Relaxed crystal structures

EuPt2 (Fd-3m), relaxed in PBE:
{"group": "Fd-3m", "origin": 2, "cell": {"a": 7.793}, "sites": [["Eu", "8a", 0.125, 0.125, 0.125], ["Pt", "16d", 0.5, 0.5, 0.5]]}

EuRu2Si2 (I4/mmm), relaxed in PBE:
{"group": "I4/mmm", "cell": {"a": 4.215, "c": 9.859}, "sites": [["Eu", "2a", 0, 0, 0], ["Ru", "4d", 0, 0.5, 0.25], ["Si", "4e", 0, 0, 0.3628]]}

SrRu2Si2 (I4/mmm), no spin, relaxed in PBE:
{"group": "I4/mmm", "cell": {"a": 4.264, "c": 10.163}, "sites": [["Sr", "2a", 0, 0, 0], ["Ru", "4d", 0, 0.5, 0.25], ["Si", "4e", 0, 0, 0.3541]]}

EuIrSi3 (I4mm), relaxed in PBE:
{"group": "I4mm", "cell": {"a": 4.239, "c": 9.892}, "sites": [["Eu", "2a", 0, 0, 0], ["Ir", "2a", 0, 0, 0.6532], ["Si", "2a", 0, 0, 0.4139], ["Si", "4b", 0, 0.5, 0.2629]]}

EuIr2BeSi (I4mm), relaxed in PBE:
{"group": "I4mm", "cell": {"a": 4.129, "c": 9.785}, "sites": [["Eu", "2a", 0, 0, 0], ["Ir", "4b", 0, 0.5, 0.245], ["Si", "2a", 0, 0, 0.3644], ["Be", "2a", 0, 0, 0.6382]]}

EuCo2Si2 (I4/mmm), relaxed in PBE:
{"group": "I4/mmm", "cell": {"a": 3.913, "c": 10.059}, "sites": [["Eu", "2a", 0, 0, 0], ["Co", "4d", 0, 0.5, 0.25], ["Si", "4e", 0, 0, 0.3663]]}

Eu2OsIr3Si4 (P-4m2), relaxed in PBE:
{"group": "P-4m2", "cell": {"a": 4.139, "c": 10.119}, "sites": [["Eu", "2g", 0, 0.5, 0.752], ["Os", "1a", 0, 0, 0], ["Ir", "1b", 0.5, 0.5, 0], ["Ir", "1c", 0.5, 0.5, 0.5], ["Ir", "1d", 0, 0, 0.5], ["Si", "2g", 0, 0.5, 0.1201], ["Si", "2g", 0, 0.5, 0.3759]]}

Eu2Ir3PtSi4 (P-4m2), relaxed in PBE:
{"group": "P-4m2", "cell": {"a": 4.101, "c": 10.305}, "sites": [["Eu", "2g", 0, 0.5, 0.7473], ["Pt", "1a", 0, 0, 0], ["Ir", "1b", 0.5, 0.5, 0], ["Ir", "1c", 0.5, 0.5, 0.5], ["Ir", "1d", 0, 0, 0.5], ["Si", "2g", 0, 0.5, 0.131], ["Si", "2g", 0, 0.5, 0.3769]]}

EuIr2B2 (Fddd), relaxed in PBE:
{"group": "Fddd", "origin": 1, "cell": {"a": 6.085, "b": 9.361, "c": 10.66}, "sites": [["Eu", "8a", 0, 0, 0], ["Ir", "16g", 0, 0, 0.3691], ["B", "16f", 0, 0.3224, 0]]}
